Relaxed surfaces of ClCdS3ZnHgH (Pm)

Miller indices refer to the conventional cell with roughly a = 4.0 Å, b = 4.0 Å, c = 11.0 Å, beta = 91.0°. A slab's termination, or an adsorbate's site, needn't be the most stable one. Unless it was free, the lattice is the bulk crystal's, which may come from another functional.

A (001) slab (1 Cd, 1 Cl, 1 H, 1 Hg, 3 S and 1 Zn atoms), relaxed in r2SCAN+rVV10 with the first 3 atoms held:
8
Lattice="3.9372 0 0 0 3.9901 0 0 0 23.5723" pbc="T T F"
S 2.903 1.995 10.196
Zn 0.931 1.995 11.493
S 0.975 0 12.703
Cl 0.941 0 7.147
Cd 2.91 0 8.665
Hg 3.02 0 14.322
S 2.605 1.995 15.882
H 3.834 1.995 16.434

A (001) slab (2 Cd, 2 Cl, 2 H, 2 Hg, 6 S and 2 Zn atoms), relaxed in r2SCAN+rVV10 with the first 10 atoms held:
16
Lattice="3.9372 0 0 0 3.9901 0 0 0 34.6484" pbc="T T F"
Zn 0.931 1.995 11.493
S 0.975 0 12.703
Hg 3.008 0 14.316
S 2.646 1.995 15.81
H 3.861 1.995 16.382
Cl 0.605 0 18.266
Cd 2.575 0 19.79
S 2.566 1.995 21.272
Zn 0.594 1.995 22.569
S 0.638 0 23.779
Cl 0.941 0 7.173
Cd 2.91 0 8.691
S 2.903 1.995 10.22
Hg 2.681 0 25.395
S 2.271 1.995 26.955
H 3.499 1.995 27.509
